Crystal record: Sr4Sn2SiGe3 (Cm)

This crystal was modelled from Sr2SnGe2 (Cmmm; itself a constructed crystal) by replacing 25% of the Ge by Si in an ordered pattern.

The DFT code relaxed the cell in r2SCAN, with the DFT code's soft PAW datasets, plane waves to 500 eV, Gaussian smearing of 0.1 eV. A copy was also relaxed with PBEsol and the machine-learned potential PET-OMat-S.

Computing times, on virtual CPUs of a shared AMD EPYC server
Method | k-points | One run
r2SCAN | 6×6×4 | 2.5 min on 1 CPU
PBEsol | 6×6×4 | 89 s on 1 CPU
PET-OMat-S | n/a | under 1 s on 1 CPU
One run is the wall time to compute the 10-atom cell from scratch, at fixed geometry with those k-points, plus any analysis of its bands, orbitals and charges, which differs between methods.

The density of states is a broadened average over interpolated bands, and can be 20% or more from the value at the Fermi level itself.

data_Sr4Sn2SiGe3
_symmetry_space_group_name_H-M 'Cm'
_symmetry_Int_Tables_number 8
_cell_length_a 7.976
_cell_length_b 9.366
_cell_length_c 7.744
_cell_angle_alpha 90
_cell_angle_beta 104.76
_cell_angle_gamma 90
loop_
_atom_site_label
_atom_site_fract_x
_atom_site_fract_y
_atom_site_fract_z
Si1 0.898 0 0.6017
Ge1 0.4028 0 0.6029
Ge2 0.0962 0 0.4088
Ge3 0.6073 0 0.4048
Sr1 0.3148 0.2452 0.2568
Sr2 0.1849 0.2468 0.743
Sn1 0.9857 0 0.9826
Sn2 0.5106 0 0.9997

Formation energy (eV/atom): r2SCAN gives −0.600, PBEsol gives −0.583, PET-OMat-S gives −0.526
Volume per atom (Å³): r2SCAN gives 27.97, PBEsol gives 26.97, PET-OMat-S gives 28.47
Bulk modulus (GPa): PBEsol gives 45, PET-OMat-S gives 37
Density of states within 0.4 eV of E_F (states/eV per atom): r2SCAN gives 0.34, PBEsol gives 0.39
Shear modulus (GPa): PBEsol gives 28, PET-OMat-S gives 23

It has no band gap in r2SCAN, and the states at the Fermi level are mainly Sn p and Ge p.

At 0 K, r2SCAN finds no imaginary vibration at the zone centre.